Relaxed structures: Ge/Si0.71875Ge0.28125 on Si(001)

Each layer is strained to the substrate's lattice, and an alloy is one quasirandom cell.

A superlattice of the two layers (Ge59Si37), relaxed in r2SCAN:
96
Lattice="7.682 0 0 0 7.682 0 0 0 34.0117" pbc="T T T"
Ge 0.001 0.005 0.69
Ge 3.839 0.008 0.693
Ge 0.003 3.836 0.7
Ge 3.838 3.833 0.692
Ge 1.919 0.008 2.156
Ge 5.762 0.001 2.151
Ge 1.922 3.833 2.161
Ge 5.759 3.84 2.154
Ge 1.92 1.919 3.62
Ge 5.761 1.92 3.61
Ge 1.921 5.762 3.606
Ge 5.761 5.762 3.608
Ge 3.843 1.92 5.071
Ge 7.679 1.92 5.071
Ge 0 5.762 5.065
Ge 3.84 5.762 5.066
Ge 3.841 3.842 6.525
Ge 7.681 3.842 6.526
Ge 3.841 7.681 6.525
Ge 7.681 7.681 6.526
Ge 1.921 0 7.982
Ge 1.921 3.841 7.983
Ge 5.761 3.842 7.983
Ge 5.76 7.681 7.983
Ge 1.921 1.92 9.44
Ge 5.76 1.92 9.44
Ge 1.921 5.762 9.44
Ge 5.76 5.762 9.44
Ge 0 1.919 10.896
Ge 3.841 1.921 10.901
Ge -0.001 5.763 10.895
Ge 3.841 5.761 10.899
Ge 7.681 3.842 12.347
Ge 3.842 3.842 12.359
Ge -0.001 7.681 12.355
Ge 3.841 7.681 12.358
Ge 5.762 0 13.815
Ge 1.913 3.844 13.808
Ge 5.768 3.841 13.811
Ge 1.919 7.679 13.814
Ge 1.914 1.923 15.26
Ge 5.767 1.921 15.269
Ge 1.914 5.759 15.273
Ge 5.767 5.76 15.271
Ge 0.004 1.917 16.735
Ge 3.836 1.944 16.71
Ge 3.842 5.738 16.721
Ge 7.68 5.765 16.746
Si 0 3.835 18.137
Si 3.841 3.836 18.137
Si 0.005 0.006 18.152
Ge 3.836 0.005 18.154
Si 1.895 0.002 19.541
Si 5.787 0.027 19.516
Si 1.919 3.839 19.488
Si 5.763 3.816 19.486
Si 1.916 1.94 20.874
Si 5.766 1.928 20.885
Si 1.914 5.742 20.869
Ge 5.768 5.756 20.881
Si 3.834 1.946 22.234
Si 0.007 1.951 22.241
Si 3.81 5.736 22.243
Si 0.031 5.732 22.26
Ge 0.042 0.003 23.627
Si 3.852 3.844 23.617
Si 7.672 3.838 23.627
Ge 3.8 7.68 23.616
Ge 1.922 3.843 25.029
Si 5.761 3.847 24.978
Ge 5.758 7.676 25.028
Si 1.926 7.681 25.079
Si 1.943 1.91 26.422
Ge 5.74 1.962 26.42
Ge 5.765 5.72 26.445
Si 1.918 5.772 26.445
Ge 0.032 1.926 27.833
Si 3.812 1.951 27.811
Si 3.816 5.732 27.816
Si 0.026 5.755 27.838
Ge 3.835 0.003 29.188
Si 3.821 3.839 29.198
Si 0.018 3.862 29.22
Si 0.007 7.66 29.21
Si 5.757 3.822 30.538
Si 5.782 0.019 30.564
Si 1.924 3.845 30.589
Si 1.901 7.678 30.592
Si 1.916 1.921 31.942
Si 5.766 1.926 31.927
Ge 5.76 5.756 31.94
Si 1.922 5.761 31.953
Si 3.843 1.919 33.286
Si 7.679 1.925 33.295
Si 0.022 5.756 33.319
Si 3.819 5.762 33.322
